Relaxed crystal structures

TlInTe2 (I4/mcm), relaxed in PBEsol:
{"group": "I4/mcm", "cell": {"a": 8.404, "c": 7.132}, "sites": [["Tl", "4a", 0, 0, 0.25], ["In", "4b", 0, 0.5, 0.25], ["Te", "8h", 0.1846, 0.6846, 0]]}

Tl2SnTe5 (I4/mcm), relaxed in r2SCAN+rVV10:
{"group": "I4/mcm", "cell": {"a": 8.376, "c": 15.23}, "sites": [["Tl", "4a", 0, 0, 0.25], ["Tl", "4c", 0, 0, 0], ["Sn", "4b", 0, 0.5, 0.25], ["Te", "4d", 0, 0.5, 0], ["Te", "16l", 0.1849, 0.6849, 0.1354]]}

TlAuTe2 (P4/mbm), relaxed in r2SCAN+rVV10:
{"group": "P4/mbm", "cell": {"a": 8.007, "c": 3.936}, "sites": [["Tl", "2a", 0, 0, 0], ["Au", "2d", 0, 0.5, 0], ["Te", "4h", 0.159, 0.659, 0.5]]}

Tl2Cd3Te4 (Ibam), relaxed in r2SCAN+rVV10:
{"group": "Ibam", "cell": {"a": 6.502, "b": 12.272, "c": 15.084}, "sites": [["Tl", "8j", 0.2653, 0.3681, 0], ["Cd", "4b", 0.5, 0, 0.25], ["Cd", "8g", 0, 0.226, 0.25], ["Te", "16k", 0.2663, 0.1271, 0.1296]]}

Tl2Cd3Te4 (P42/nnm), relaxed in r2SCAN+rVV10:
{"group": "P4_2/nnm", "origin": 1, "cell": {"a": 6.303, "c": 14.962}, "sites": [["Tl", "4f", 0.75, 0.75, 0.75], ["Cd", "2b", 0, 0, 0.5], ["Cd", "4c", 0, 0.5, 0], ["Te", "8m", 0.2475, 0.2475, 0.12]]}

Tl2Mg3Te4 (P42/nnm), relaxed in r2SCAN+rVV10:
{"group": "P4_2/nnm", "origin": 1, "cell": {"a": 6.35, "c": 14.678}, "sites": [["Tl", "4f", 0.75, 0.75, 0.75], ["Mg", "2b", 0, 0, 0.5], ["Mg", "4c", 0, 0.5, 0], ["Te", "8m", 0.2525, 0.2525, 0.1142]]}

Tl2Hg3Te4 (P42/nnm), relaxed in r2SCAN+rVV10:
{"group": "P4_2/nnm", "origin": 1, "cell": {"a": 6.273, "c": 14.966}, "sites": [["Tl", "4f", 0.75, 0.75, 0.75], ["Hg", "2b", 0, 0, 0.5], ["Hg", "4c", 0, 0.5, 0], ["Te", "8m", 0.2437, 0.2437, 0.123]]}

TlYTe2 (R-3m), relaxed in r2SCAN+rVV10:
{"group": "R-3m", "cell": {"a": 4.414, "c": 24.258}, "sites": [["Tl", "3a", 0, 0, 0], ["Y", "3b", 0, 0, 0.5], ["Te", "6c", 0, 0, 0.2386]]}

Tl2Cd3Te4 (P42/nnm), relaxed in PBEsol:
{"group": "P4_2/nnm", "origin": 1, "cell": {"a": 6.242, "c": 14.773}, "sites": [["Tl", "4f", 0.75, 0.75, 0.75], ["Cd", "2b", 0, 0, 0.5], ["Cd", "4c", 0, 0.5, 0], ["Te", "8m", 0.2474, 0.2474, 0.1225]]}

Tl2Cd3Te4 (P-3m1), relaxed in r2SCAN+rVV10:
{"group": "P-3m1", "cell": {"a": 9.324, "c": 8.108}, "sites": [["Tl", "1a", 0, 0, 0], ["Tl", "3e", 0.5, 0, 0], ["Cd", "6i", 0.167, 0.833, 0.6322], ["Te", "6i", 0.1735, 0.8265, 0.2727], ["Te", "2d", "1/3", "2/3", 0.7504]]}

Tl2Cd3Te4 (P-4m2), relaxed in r2SCAN+rVV10:
{"group": "P-4m2", "cell": {"a": 4.596, "c": 14.598}, "sites": [["Tl", "2g", 0, 0.5, 0.4175], ["Cd", "1a", 0, 0, 0], ["Cd", "2f", 0.5, 0.5, 0.224], ["Te", "2g", 0, 0.5, 0.1119], ["Te", "2g", 0, 0.5, 0.6583]]}
